Relaxed crystal structures

Sr3SiO (Pnma), relaxed in PBE:
{"group": "Pnma", "cell": {"a": 7.196, "b": 10.136, "c": 7.143}, "sites": [["Sr", "4c", 0.0116, 0.25, 0.0625], ["Sr", "8d", 0.2155, 0.0327, 0.7152], ["Si", "4c", 0.4707, 0.25, -0.0067], ["O", "4a", 0, 0, 0]]}

CdSiAs2 (I-42d), relaxed in PBE:
{"group": "I-42d", "cell": {"a": 5.971, "c": 11.089}, "sites": [["Cd", "4a", 0, 0, 0], ["Si", "4b", 0, 0, 0.5], ["As", "8d", 0.2896, 0.25, 0.125]]}

Na2SiAs2 (Ibam), relaxed in PBE:
{"group": "Ibam", "cell": {"a": 6.632, "b": 11.735, "c": 6.333}, "sites": [["Na", "8j", 0.1486, 0.3615, 0], ["Si", "4a", 0, 0, 0.25], ["As", "8j", 0.1895, 0.1092, 0]]}

CsNaSiAs2 (Cmme), relaxed in PBE:
{"group": "Cmme", "cell": {"a": 6.317, "b": 14.86, "c": 6.698}, "sites": [["Si", "4a", 0.25, 0, 0], ["Na", "4b", 0.25, 0, 0.5], ["Cs", "4g", 0, 0.25, 0.7623], ["As", "8m", 0, 0.0903, 0.183]]}

BeSiAs2 (I-42d), relaxed in PBE:
{"group": "I-42d", "cell": {"a": 5.365, "c": 10.725}, "sites": [["Be", "4a", 0, 0, 0], ["Si", "4b", 0, 0, 0.5], ["As", "8d", 0.2304, 0.25, 0.125]]}

Be3As2 (P-4m2), relaxed in PBE:
{"group": "P-4m2", "cell": {"a": 3.701, "c": 5.4}, "sites": [["Be", "1a", 0, 0, 0], ["Be", "1b", 0.5, 0.5, 0], ["Be", "1c", 0.5, 0.5, 0.5], ["As", "2g", 0, 0.5, 0.2526]]}
